Relaxed point defects in Rb2Sn2O3 (R-3m)

Each is one defect in a periodic cell, named by the atoms that it adds and removes. Nearby atoms may have rearranged, and its site needn't be the most stable one. Unless it was free, the lattice is the bulk crystal's, which may come from another functional.

O in place of one Sn atom (O25Rb16Sn15, charge -1, atomic moments summing to 0.7 μB), loosely relaxed in r2SCAN+rVV10:
56
Lattice="12.1443 0 0 6.0722 -10.5173 0 6.0722 -3.5058 -9.9183" pbc="T T T"
Rb 21.182 -8.792 -9.877
O 19.628 -6.065 -9.861
Rb 12.11 -3.563 -9.875
O 22.794 -11.504 -9.822
O 12.064 -8.831 -9.799
O 16.611 -6.167 -9.815
O 10.504 -6.136 -9.79
O 15.124 -3.542 -9.762
Rb 6.01 -3.527 -9.723
O 16.711 -11.379 -9.563
Sn 15.01 -12.333 -9.268
Sn 21.178 -12.256 -8.809
Sn 18.157 -7.069 -8.832
Sn 12.086 -7.031 -8.831
O 14.191 -12.834 -7.623
Rb 8.908 -5.075 -7.38
Rb 12.19 -10.819 -7.27
Rb 18.204 -10.53 -7.331
Rb 15.208 -5.256 -7.273
Sn 9.068 -8.806 -6.117
Sn 15.22 -8.831 -5.996
Sn 12.166 -3.467 -6.001
O 9.086 -6.997 -5.205
O 10.553 -4.342 -5.154
O 10.629 -9.534 -5.059
Rb 12.199 -7.071 -5.114
O 13.676 -9.667 -4.997
O 19.73 -9.649 -4.978
Rb 3.235 -1.905 -4.988
O 16.706 -9.682 -4.902
O 15.111 -7.111 -4.934
Rb 6.107 -6.653 -4.925
O 13.475 -4.502 -4.856
Rb 8.719 -2.029 -4.918
O 12.187 -1.772 -4.867
O 16.46 -4.483 -4.796
O 12.024 -12.092 -4.518
Sn 18.236 -10.519 -3.872
O 7.82 -4.613 -3.887
Sn 12.113 -10.291 -3.824
Sn 9.517 -5.515 -3.838
Sn 15.033 -5.373 -3.815
Rb 9.056 -8.803 -2.726
Rb 5.86 -3.483 -2.596
Rb 15.18 -8.837 -2.48
Rb 12.095 -3.458 -2.469
Sn 5.879 -6.954 -1.099
Sn 2.972 -1.905 -1.099
Sn 12.045 -7.069 -1.018
Sn 9.056 -1.741 -0.992
O 9.19 -10.495 -0.392
O 7.649 -7.78 -0.424
Rb 8.999 -5.213 -0.094
O 13.643 -7.886 -0.043
O 12.116 -5.272 -0.049
O 7.501 -2.64 -0.017

O in place of one Sn atom (O25Rb16Sn15, charge -3, atomic moments summing to 0.7 μB), relaxed in r2SCAN+rVV10:
56
Lattice="12.1443 0 0 6.0722 -10.5173 0 6.0722 -3.5058 -9.9183" pbc="T T T"
Rb 18.161 -13.993 -9.895
O 22.735 -11.478 -9.86
O 18.218 -8.757 -9.897
Rb 21.201 -8.764 -9.881
O 13.627 -6.163 -9.892
O 10.564 -6.106 -9.864
O 19.688 -6.103 -9.903
O 19.712 -11.421 -9.827
Rb 6.065 -3.479 -9.764
O 12.035 -8.81 -9.735
O 15.142 -3.564 -9.729
Sn 15.06 -12.275 -8.95
Sn 18.153 -7.005 -8.872
Sn 21.206 -12.282 -8.757
Sn 12.096 -6.99 -8.819
O 13.779 -13.079 -7.649
Rb 18.127 -10.525 -7.443
Rb 8.986 -5.068 -7.437
Rb 12.103 -10.835 -7.253
Rb 15.258 -5.297 -7.305
Sn 9.025 -8.75 -6.075
Sn 15.218 -8.85 -6.001
Sn 12.191 -3.447 -6.044
O 9.108 -6.889 -5.268
O 13.564 -9.617 -5.121
Rb 12.231 -7.095 -5.136
O 10.543 -4.186 -5.131
O 19.539 -9.382 -4.978
O 13.511 -4.571 -4.975
Rb 8.592 -2.075 -4.967
Rb 3.277 -1.898 -4.983
O 16.531 -9.956 -4.896
O 10.49 -9.542 -4.917
Rb 6.223 -6.541 -4.869
O 12.434 -1.746 -4.919
O 15.205 -7.167 -4.845
O 16.497 -4.482 -4.849
O 11.997 -12.053 -4.428
Sn 18.214 -10.518 -3.906
Sn 12.099 -10.238 -3.761
Sn 9.692 -5.53 -3.782
Sn 15.076 -5.355 -3.831
O 7.974 -4.672 -3.496
Rb 5.843 -3.495 -2.572
Rb 9.009 -8.738 -2.536
Rb 12.19 -3.444 -2.505
Rb 15.186 -8.823 -2.444
Sn 12.185 -7.006 -1.103
Sn 2.999 -1.766 -1.085
Sn 5.943 -6.961 -1.026
Sn 9.031 -1.716 -1.032
O 9.15 -10.464 -0.192
O 7.589 -7.815 -0.186
Rb 9.016 -5.243 -0.249
O 10.587 -7.848 -0.14
O 10.586 -2.664 -0.079

Rb in place of one O atom (O23Rb17Sn16, charge +1), loosely relaxed in r2SCAN+rVV10:
56
Lattice="12.1443 0 0 6.0722 -10.5173 0 6.0722 -3.5058 -9.9183" pbc="T T T"
O 19.714 -11.407 -9.899
O 22.766 -11.403 -9.909
O 12.131 -8.767 -9.912
O 18.21 -8.767 -9.909
Rb 9.101 -3.508 -9.901
Rb 12.314 -3.509 -9.917
O 15.169 -3.51 -9.916
Rb 21.238 -8.94 -9.809
O 13.684 -11.489 -9.739
O 16.649 -11.475 -9.744
Sn 12.061 -6.975 -8.92
Sn 18.276 -6.974 -8.921
Sn 21.245 -12.281 -8.846
Sn 15.168 -11.428 -8.279
Rb 11.998 -10.461 -7.368
Rb 18.341 -10.458 -7.367
Rb 15.171 -5.299 -7.39
Rb 9.099 -5.445 -7.32
Sn 15.173 -8.772 -6.061
Sn 9.1 -8.789 -5.978
Sn 6.048 -3.511 -6.017
Sn 12.15 -3.508 -6.02
Rb 21.242 -12.277 -5.048
O 13.649 -9.655 -4.999
O 16.695 -9.654 -4.995
Rb 12.178 -7.018 -4.951
O 15.172 -7.017 -4.953
O 7.586 -4.407 -4.995
O 10.612 -4.406 -5
O 6.065 -1.758 -4.956
O 12.134 -1.759 -4.955
O 7.588 -9.633 -4.9
O 10.611 -9.634 -4.898
O 9.099 -7.021 -4.944
Rb 18.165 -7.018 -4.949
O 4.548 -4.376 -4.912
O 13.648 -4.381 -4.921
Rb 9.1 -1.761 -4.849
Sn 12.158 -10.527 -3.888
Sn 18.188 -10.528 -3.886
Sn 15.168 -5.259 -3.851
Sn 9.101 -5.249 -3.917
Rb 9.096 -8.604 -2.576
Rb 15.17 -8.733 -2.516
Rb 6.187 -3.573 -2.535
Rb 12.01 -3.575 -2.537
Sn 3.023 -2.582 -1.603
Sn 9.096 -1.753 -1.063
Sn 6.142 -7.057 -0.975
Sn 12.058 -7.056 -0.974
Rb 9.097 -5.089 -0.094
O 1.54 -2.543 -0.141
O 4.507 -2.542 -0.14
O 7.568 -2.624 -0.004
O 10.624 -2.628 -0.008
Rb 11.951 -0.005 0

Rb in place of one O atom (O23Rb17Sn16, charge +3), loosely relaxed in r2SCAN+rVV10:
56
Lattice="12.1443 0 0 6.0722 -10.5173 0 6.0722 -3.5058 -9.9183" pbc="T T T"
O 19.71 -11.397 -9.902
O 22.764 -11.396 -9.911
O 12.135 -8.76 -9.91
O 18.213 -8.752 -9.911
Rb 9.082 -3.541 -9.798
Rb 21.244 -8.957 -9.699
O 13.688 -11.433 -9.6
O 16.635 -11.412 -9.628
Sn 12.059 -6.961 -8.959
Sn 18.288 -6.95 -8.963
Sn 21.238 -12.284 -8.846
Sn 15.175 -11.3 -8.235
Rb 15.171 -5.303 -7.447
Rb 11.933 -10.443 -7.327
Rb 18.408 -10.433 -7.331
Rb 9.103 -5.567 -7.291
Sn 6.072 -3.498 -6.056
Sn 12.131 -3.493 -6.059
Sn 15.17 -8.8 -5.974
Sn 9.102 -8.821 -5.907
Rb 21.245 -12.274 -5.14
O 7.6 -4.43 -5.066
O 10.603 -4.427 -5.07
O 13.634 -9.65 -4.966
O 16.708 -9.649 -4.971
O 15.17 -7.017 -4.953
O 4.566 -4.391 -4.966
O 13.637 -4.384 -4.964
O 6.073 -1.768 -4.963
O 12.129 -1.764 -4.966
O 9.104 -7.041 -4.901
Rb 12.149 -7.028 -4.938
Rb 18.197 -7.027 -4.939
O 10.599 -9.652 -4.802
O 7.596 -9.644 -4.807
Rb 9.101 -1.782 -4.792
Sn 12.157 -10.567 -3.851
Sn 18.186 -10.563 -3.854
Sn 9.104 -5.238 -3.942
Sn 15.172 -5.226 -3.949
Rb 6.254 -3.596 -2.579
Rb 11.945 -3.583 -2.583
Rb 15.169 -8.713 -2.473
Rb 9.099 -8.566 -2.529
Sn 3.03 -2.68 -1.679
Sn 9.094 -1.728 -1.081
Sn 12.055 -7.042 -0.953
Sn 6.146 -7.051 -0.948
O 4.491 -2.585 -0.285
O 13.694 -2.57 -0.306
Rb 9.098 -5.042 -0.192
Rb 12.333 -10.503 -0.017
O 15.164 -10.509 -0.009
Rb 17.99 -10.506 -0.02
O 7.565 -2.608 -0.017
O 10.623 -2.61 -0.014

Rb in place of one O atom (O23Rb17Sn16, charge -1), loosely relaxed in r2SCAN+rVV10:
56
Lattice="12.1443 0 0 6.0722 -10.5173 0 6.0722 -3.5058 -9.9183" pbc="T T T"
O 19.696 -11.42 -9.917
Rb 21.276 -8.939 -9.851
O 12.162 -8.779 -9.892
O 10.567 -6.06 -9.869
O 13.621 -6.116 -9.91
O 16.684 -6.131 -9.893
Rb 8.929 -3.516 -9.882
Rb 12.204 -3.508 -9.911
O 15.128 -3.509 -9.908
O 13.649 -11.582 -9.692
Sn 18.329 -6.948 -8.955
Sn 21.224 -12.267 -8.854
Sn 12.099 -7.006 -8.836
Sn 15.306 -11.446 -8.304
Rb 12.089 -10.481 -7.36
Rb 18.358 -10.467 -7.422
Rb 15.166 -5.285 -7.358
Rb 9.122 -5.396 -7.302
Sn 15.072 -8.709 -6.134
Sn 9.103 -8.78 -6.003
Sn 12.123 -3.483 -6.043
Sn 5.977 -3.563 -5.947
O 16.682 -9.654 -5.179
O 12.139 -12.275 -4.987
O 15.332 -7.013 -4.954
Rb 18.155 -7.019 -4.95
O 7.583 -4.406 -4.963
O 10.629 -4.415 -4.956
O 13.664 -4.369 -4.981
Rb 15.137 -1.768 -4.988
O 13.666 -9.664 -4.921
O 7.582 -9.63 -4.93
O 10.628 -9.624 -4.942
O 9.115 -7.02 -4.943
Rb 12.184 -7.019 -4.948
Rb 9.064 -1.754 -4.916
O 12.138 -1.759 -4.917
O 4.538 -4.376 -4.732
Sn 18.114 -10.471 -3.956
Sn 12.126 -10.551 -3.86
Sn 9.105 -5.257 -3.89
Sn 15.076 -5.319 -3.773
Rb 9.118 -8.657 -2.58
Rb 15.168 -8.745 -2.55
Rb 6.201 -3.565 -2.479
Rb 12.092 -3.549 -2.542
Sn 3.159 -2.571 -1.6
Sn 12.1 -7.021 -1.066
Sn 9.078 -1.759 -1.049
Sn 6.19 -7.082 -0.949
O 1.503 -2.454 -0.21
Rb 9.131 -5.092 -0.057
O 10.573 -7.972 -0.033
O 16.687 -7.903 -0.018
O 12.164 -5.25 -0.009
Rb 11.877 -0.005 -0.003

Rb in place of one O atom (O23Rb17Sn16, charge +2, atomic moments summing to 0.6 μB), loosely relaxed in r2SCAN+rVV10:
56
Lattice="12.1443 0 0 6.0722 -10.5173 0 6.0722 -3.5058 -9.9183" pbc="T T T"
O 19.714 -11.401 -9.903
O 22.766 -11.402 -9.912
O 12.132 -8.763 -9.912
O 18.208 -8.759 -9.913
Rb 21.241 -8.955 -9.762
Rb 9.094 -3.509 -9.828
O 13.686 -11.456 -9.681
O 16.646 -11.448 -9.693
Sn 12.068 -6.97 -8.931
Sn 18.275 -6.965 -8.936
Sn 21.242 -12.283 -8.849
Sn 15.172 -11.358 -8.272
Rb 15.17 -5.298 -7.423
Rb 11.957 -10.453 -7.349
Rb 18.383 -10.448 -7.349
Rb 9.101 -5.517 -7.3
Sn 15.171 -8.787 -6.017
Sn 6.058 -3.506 -6.039
Sn 12.141 -3.503 -6.042
Sn 9.098 -8.808 -5.938
Rb 21.242 -12.276 -5.081
O 13.641 -9.659 -4.991
O 16.7 -9.658 -4.988
O 15.17 -7.022 -4.963
O 7.593 -4.42 -5.034
O 10.608 -4.419 -5.037
O 6.069 -1.766 -4.962
O 12.131 -1.763 -4.963
O 7.589 -9.64 -4.851
O 9.101 -7.035 -4.919
Rb 12.158 -7.025 -4.941
Rb 18.183 -7.023 -4.942
O 4.555 -4.383 -4.942
O 13.644 -4.382 -4.947
O 10.605 -9.646 -4.85
Rb 9.1 -1.776 -4.822
Sn 12.159 -10.55 -3.874
Sn 18.183 -10.549 -3.873
Sn 15.171 -5.251 -3.906
Sn 9.103 -5.244 -3.934
Rb 9.098 -8.595 -2.556
Rb 6.213 -3.582 -2.556
Rb 11.98 -3.579 -2.559
Rb 15.17 -8.721 -2.496
Sn 3.03 -2.6 -1.608
Sn 9.095 -1.741 -1.071
Sn 6.138 -7.051 -0.967
Sn 12.061 -7.048 -0.967
Rb 9.098 -5.05 -0.158
O 4.504 -2.551 -0.179
O 13.689 -2.548 -0.192
Rb 12.328 -10.513 -0.015
O 15.167 -10.514 -0.006
Rb 18.007 -10.516 -0.015
O 7.567 -2.616 -0.011
O 10.625 -2.615 -0.01

Rb in place of one Sn atom (O24Rb17Sn15, charge -1), loosely relaxed in r2SCAN+rVV10:
56
Lattice="12.1443 0 0 6.0722 -10.5173 0 6.0722 -3.5058 -9.9183" pbc="T T T"
O 10.646 -11.414 -9.859
O 13.639 -11.415 -9.861
O 16.681 -11.393 -9.864
O 19.746 -11.393 -9.866
O 12.142 -8.772 -9.917
O 18.214 -8.755 -9.869
O 7.586 -6.114 -9.885
O 13.665 -6.133 -9.91
O 16.702 -6.113 -9.888
O 9.086 -3.518 -9.879
O 15.2 -3.516 -9.885
Sn 12.14 -7.015 -8.885
Sn 15.171 -12.286 -8.821
Sn 21.256 -12.286 -8.824
Sn 18.215 -6.995 -8.83
Rb 18.215 -10.513 -7.393
Rb 12.143 -10.428 -7.36
Rb 9.183 -5.308 -7.365
Rb 15.104 -5.309 -7.366
Rb 6.069 -3.498 -6.647
Sn 9.087 -8.772 -6.021
Sn 15.197 -8.772 -6.025
Sn 12.142 -3.481 -6.025
O 10.614 -9.584 -4.968
O 13.674 -9.587 -4.967
O 9.153 -7.051 -4.961
O 15.132 -7.052 -4.96
O 10.684 -4.405 -4.966
O 13.6 -4.406 -4.967
O 12.139 -12.088 -4.873
O 7.585 -9.644 -4.939
O 16.699 -9.643 -4.94
Rb 12.143 -7.009 -4.917
Rb 6.071 -6.879 -4.925
O 7.744 -4.475 -4.887
O 16.537 -4.476 -4.892
Rb 3.141 -1.815 -4.926
Rb 8.996 -1.817 -4.925
O 12.143 -1.75 -4.934
Sn 18.214 -10.518 -3.898
Sn 9.189 -5.305 -3.852
Sn 15.096 -5.305 -3.852
Sn 12.143 -10.416 -3.847
Rb 6.064 -3.509 -2.779
Rb 9.117 -8.752 -2.492
Rb 15.163 -8.752 -2.493
Rb 12.142 -3.528 -2.496
Sn 6.07 -7.019 -1.032
Sn 12.141 -7.016 -1.007
Sn 3.034 -1.753 -1.047
Sn 9.104 -1.755 -1.043
Rb 18.214 -10.519 -0.194
Rb 9.102 -5.26 -0.008
Rb 15.181 -5.262 -0.012
O 4.549 -2.629 -0.005
Rb 6.069 -0.01 -0.007

Sn in place of one O atom (O23Rb16Sn17, charge +2), loosely relaxed in r2SCAN+rVV10:
56
Lattice="12.1443 0 0 6.0722 -10.5173 0 6.0722 -3.5058 -9.9183" pbc="T T T"
Rb 15.18 -8.601 -9.917
O 13.63 -6.042 -9.901
O 16.728 -6.045 -9.902
O 13.669 -11.318 -9.783
O 16.691 -11.316 -9.778
Rb 9.109 -8.831 -9.778
Sn 21.254 -12.213 -8.896
Sn 12.07 -6.881 -8.91
Sn 18.289 -6.88 -8.907
Sn 15.179 -11.828 -8.54
Rb 12.043 -10.453 -7.374
Rb 18.32 -10.455 -7.371
Rb 15.179 -5.201 -7.449
Rb 9.108 -5.562 -7.095
Sn 15.181 -8.874 -6.054
Sn 6.092 -3.555 -6.004
Sn 12.125 -3.555 -6.002
Sn 9.107 -8.809 -5.897
Rb 21.253 -12.304 -5.22
O 15.178 -7.024 -5.216
O 6.089 -1.783 -4.982
O 12.124 -1.784 -4.978
O 7.592 -9.693 -4.876
O 10.624 -9.69 -4.876
O 13.656 -9.652 -4.93
O 16.705 -9.652 -4.927
Rb 12.166 -7.061 -4.931
Rb 18.194 -7.061 -4.932
O 10.618 -4.451 -4.923
O 4.553 -4.391 -4.933
O 7.596 -4.449 -4.918
O 13.659 -4.392 -4.922
Rb 9.108 -1.797 -4.876
O 9.104 -7.08 -4.784
Sn 15.182 -5.382 -3.968
Sn 12.161 -10.58 -3.87
Sn 18.2 -10.58 -3.867
Sn 9.108 -5.282 -3.805
Rb 9.105 -8.654 -2.451
Rb 15.179 -8.716 -2.528
Rb 6.24 -3.549 -2.545
Rb 11.965 -3.55 -2.544
Sn 3.027 -2.59 -1.857
Sn 9.107 -1.705 -1.074
Sn 6.101 -6.928 -1.027
Sn 12.115 -6.928 -1.022
O 1.662 -2.381 -0.154
O 4.406 -2.385 -0.16
O 15.181 -10.437 -0.082
Rb 12.312 -10.373 -0.027
Rb 18.048 -10.379 -0.026
O 4.559 -7.802 -0.011
O 13.661 -7.802 -0.012
O 6.001 -5.126 -0.028
O 12.22 -5.126 -0.024
Sn 3.037 -0.671 -0.019

Sn in place of one O atom (O23Rb16Sn17, charge -2), loosely relaxed in r2SCAN+rVV10:
56
Lattice="12.1443 0 0 6.0722 -10.5173 0 6.0722 -3.5058 -9.9183" pbc="T T T"
O 21.231 -13.907 -9.876
O 10.625 -11.308 -9.892
O 19.732 -11.292 -9.898
Rb 9.103 -8.723 -9.909
O 12.256 -8.72 -9.743
O 18.071 -8.717 -9.729
Sn 15.152 -11.245 -8.988
Sn 12.211 -6.887 -8.852
Sn 21.244 -12.163 -8.802
Sn 18.181 -6.874 -8.846
Sn 9.032 -3.291 -8.241
Rb 12.138 -10.577 -7.456
Rb 18.184 -10.588 -7.456
Rb 15.182 -5.186 -7.391
Rb 9.167 -6.146 -7.285
Sn 15.174 -8.696 -6.095
Sn 6.07 -3.615 -6.119
Sn 12.119 -3.62 -6.112
Sn 9.085 -9.016 -5.901
O 13.667 -9.695 -5.102
O 16.686 -9.684 -5.093
Rb 9.097 -1.849 -5.126
O 7.523 -4.62 -5.033
O 10.67 -4.648 -5.044
O 6.182 -1.875 -4.958
O 12.006 -1.88 -4.96
O 10.641 -9.855 -4.916
O 19.715 -9.882 -4.883
Rb 12.177 -7.09 -4.911
Rb 18.17 -7.081 -4.927
O 13.631 -4.468 -4.899
O 16.716 -4.481 -4.882
Rb 15.174 -1.916 -4.884
O 9.083 -7.265 -4.764
O 15.163 -7.082 -4.783
Sn 12.264 -10.631 -3.935
Sn 18.074 -10.639 -3.927
Sn 9.09 -5.347 -3.946
Sn 15.167 -5.28 -3.814
Rb 9.122 -8.96 -2.475
Rb 15.166 -8.729 -2.48
Rb 6.017 -3.459 -2.525
Rb 12.162 -3.483 -2.531
Sn 5.939 -6.778 -1.134
Sn 12.247 -6.781 -1.116
Sn 9.112 -1.569 -1.102
Sn 3.027 -1.546 -0.71
O 7.588 -7.739 -0.569
O 10.641 -7.786 -0.491
Rb 9.105 -4.91 -0.329
Rb 6.025 -10.326 -0.065
O 4.545 -2.804 -0.064
O 13.656 -2.833 -0.138
O 7.565 -2.482 -0.108
O 10.641 -2.471 -0.064
Rb 12.152 -10.337 -0.028

Sn in place of one O atom (O23Rb16Sn17, charge +1, atomic moments summing to 0.6 μB), loosely relaxed in r2SCAN+rVV10:
56
Lattice="12.1443 0 0 6.0722 -10.5173 0 6.0722 -3.5058 -9.9183" pbc="T T T"
O 10.716 -11.41 -9.86
Rb 15.125 -8.736 -9.895
O 16.66 -6.207 -9.899
O 13.627 -6.076 -9.86
O 15.316 -3.523 -9.903
O 19.803 -11.438 -9.766
O 16.737 -11.122 -9.596
Rb 21.257 -9.047 -9.62
O 7.532 -6.081 -9.64
Rb 12.548 -3.432 -9.416
Sn 15.236 -12.314 -8.975
Sn 12 -6.904 -8.99
Sn 21.402 -12.33 -8.779
Sn 18.135 -7.146 -8.824
Rb 9.103 -5.196 -7.479
Rb 12.192 -10.474 -7.413
Rb 15.193 -5.275 -7.396
Rb 18.275 -10.513 -7.299
Sn 5.943 -3.457 -6.053
Sn 9.109 -8.794 -5.966
Sn 15.171 -8.815 -6.011
Sn 12.232 -3.475 -5.888
O 15.145 -6.995 -5.129
O 9.06 -6.92 -5.136
O 7.54 -4.298 -5.087
O 12.066 -12.212 -5.01
Rb 15.155 -12.23 -5.009
Rb 12.136 -6.999 -4.959
Rb 18.169 -6.99 -5.008
O 10.573 -4.319 -5.045
O 13.619 -9.601 -4.922
O 16.684 -9.619 -4.885
O 16.641 -4.337 -4.892
O 7.572 -9.563 -4.848
O 10.607 -9.522 -4.772
Rb 3.01 -1.732 -4.846
O 12.135 -1.725 -4.84
O 13.603 -4.409 -4.693
Sn 9.028 -5.184 -4.041
Sn 12.131 -10.52 -3.852
Sn 18.2 -10.476 -3.796
Sn 15.202 -5.377 -3.839
Rb 8.971 -8.246 -2.633
Rb 6.103 -3.475 -2.565
Rb 15.164 -8.792 -2.451
Rb 11.792 -3.637 -2.505
Sn 2.62 -2.841 -1.366
Sn 9.907 -10.912 -1.27
Sn 6.06 -6.987 -1.071
Sn 12.19 -7.105 -0.953
Sn 9.114 -1.76 -1.045
O 4.46 -2.285 -0.281
O 12.315 -5.232 -0.163
O 5.978 -5.165 -0.078
O 7.655 -7.816 -0.029
Rb 0.051 -0.066 -0.011

Sn in place of one O atom (O23Rb16Sn17, charge -1, atomic moments summing to 0.5 μB), loosely relaxed in r2SCAN+rVV10:
56
Lattice="12.1443 0 0 6.0722 -10.5173 0 6.0722 -3.5058 -9.9183" pbc="T T T"
O 21.232 -13.899 -9.887
O 10.629 -11.298 -9.909
O 19.73 -11.285 -9.907
O 12.267 -8.713 -9.795
O 18.067 -8.714 -9.763
Sn 15.173 -11.215 -8.975
Sn 12.224 -6.902 -8.855
Sn 18.176 -6.883 -8.857
Sn 21.247 -12.147 -8.826
Sn 8.996 -3.311 -8.287
Rb 12.133 -10.556 -7.452
Rb 18.208 -10.555 -7.446
Rb 15.182 -5.187 -7.418
Rb 9.193 -6.155 -7.28
Sn 15.173 -8.696 -6.082
Sn 6.093 -3.623 -6.084
Sn 12.094 -3.625 -6.083
Sn 9.08 -9.026 -5.892
O 13.667 -9.703 -5.093
O 16.684 -9.692 -5.087
Rb 9.092 -1.855 -5.068
O 7.523 -4.616 -4.987
O 10.656 -4.643 -5.026
O 13.639 -4.451 -4.973
O 6.168 -1.875 -4.96
O 12.013 -1.884 -4.959
O 10.64 -9.854 -4.904
O 19.713 -9.883 -4.863
Rb 12.172 -7.106 -4.919
Rb 18.169 -7.094 -4.932
O 16.699 -4.459 -4.946
Rb 15.174 -1.899 -4.878
O 9.08 -7.271 -4.768
O 15.16 -7.069 -4.783
Sn 12.259 -10.631 -3.926
Sn 18.072 -10.641 -3.916
Sn 9.092 -5.375 -3.926
Sn 15.163 -5.259 -3.849
Rb 9.115 -8.942 -2.461
Rb 15.165 -8.725 -2.486
Rb 6.013 -3.473 -2.511
Rb 12.163 -3.487 -2.517
Sn 5.966 -6.806 -1.144
Sn 12.234 -6.799 -1.122
Sn 9.11 -1.563 -1.107
Sn 3.031 -1.571 -0.763
O 7.565 -7.811 -0.472
O 10.663 -7.838 -0.435
Rb 9.112 -4.86 -0.352
Rb 6.008 -10.347 -0.073
O 13.661 -2.805 -0.129
O 7.561 -2.465 -0.102
O 10.646 -2.458 -0.067
Rb 12.152 -10.354 -0.03
Rb 3.04 -5.209 -0.022
O 4.55 -2.762 -0.035

Sn in place of one Rb atom (O24Rb15Sn17, charge +1), loosely relaxed in r2SCAN+rVV10:
56
Lattice="12.1443 0 0 6.0722 -10.5173 0 6.0722 -3.5058 -9.9183" pbc="T T T"
O 10.64 -11.311 -9.909
Rb 15.244 -8.807 -9.894
O 16.592 -6.181 -9.857
O 19.692 -6.11 -9.907
O 13.649 -11.269 -9.837
Rb 6.088 -3.526 -9.775
O 10.599 -6.114 -9.679
Sn 12.267 -7.096 -9.117
Sn 15.187 -12.258 -8.851
Sn 21.262 -12.284 -8.896
Sn 18.195 -7.042 -8.855
Rb 15.142 -5.259 -7.452
Rb 12.125 -10.486 -7.441
Rb 18.241 -10.527 -7.43
Rb 9.136 -5.282 -7.411
Sn 15.204 -8.769 -6.016
Sn 9.112 -8.726 -5.964
Sn 12.116 -3.525 -5.979
Sn 6.277 -3.622 -5.739
O 12.098 -12.207 -5.185
O 16.625 -4.386 -5.197
Rb 15.212 -12.218 -4.984
O 13.663 -9.631 -4.971
Rb 18.191 -7.054 -4.966
Rb 12.174 -7.024 -4.998
O 15.154 -7.017 -4.953
O 8.959 -6.915 -4.956
O 10.473 -4.299 -4.96
O 12.153 -1.756 -4.969
O 7.611 -9.649 -4.938
O 10.64 -9.556 -4.869
O 16.718 -9.637 -4.931
O 13.606 -4.419 -4.88
Rb 3.061 -1.765 -4.949
Sn 12.165 -10.57 -3.931
Sn 18.235 -10.534 -3.877
Sn 15.238 -5.242 -3.931
O 7.383 -4.26 -3.942
Sn 9.252 -5.337 -3.683
Rb 9.125 -8.828 -2.458
Rb 15.15 -8.74 -2.514
Rb 12.217 -3.49 -2.464
Sn 6.119 -3.536 -2.328
Sn 6.094 -7.171 -1.202
Sn 9.249 -1.701 -1.211
Sn 12.148 -7.027 -1.077
Sn 3.056 -1.775 -1.008
O 6.07 -5.077 -0.717
O 7.433 -2.735 -0.707
O 9.054 -10.494 -0.021
Rb 12.137 -10.514 -0.046
O 10.636 -7.903 -0.007
O 13.682 -7.89 -0.016
O 12.156 -5.263 -0.035
Rb 15.167 -5.265 -0.043
O 9.043 -0.051 -0.019
